Relaxed crystal structures

Sc2CoIr5B2 (P4/mbm), relaxed in r2SCAN:
{"group": "P4/mbm", "cell": {"a": 9.39, "c": 2.994}, "sites": [["Sc", "4g", 0.1767, 0.6767, 0], ["Co", "2a", 0, 0, 0], ["Ir", "2c", 0, 0.5, 0.5], ["Ir", "8j", 0.0696, 0.2163, 0.5], ["B", "4g", 0.374, 0.874, 0]]}
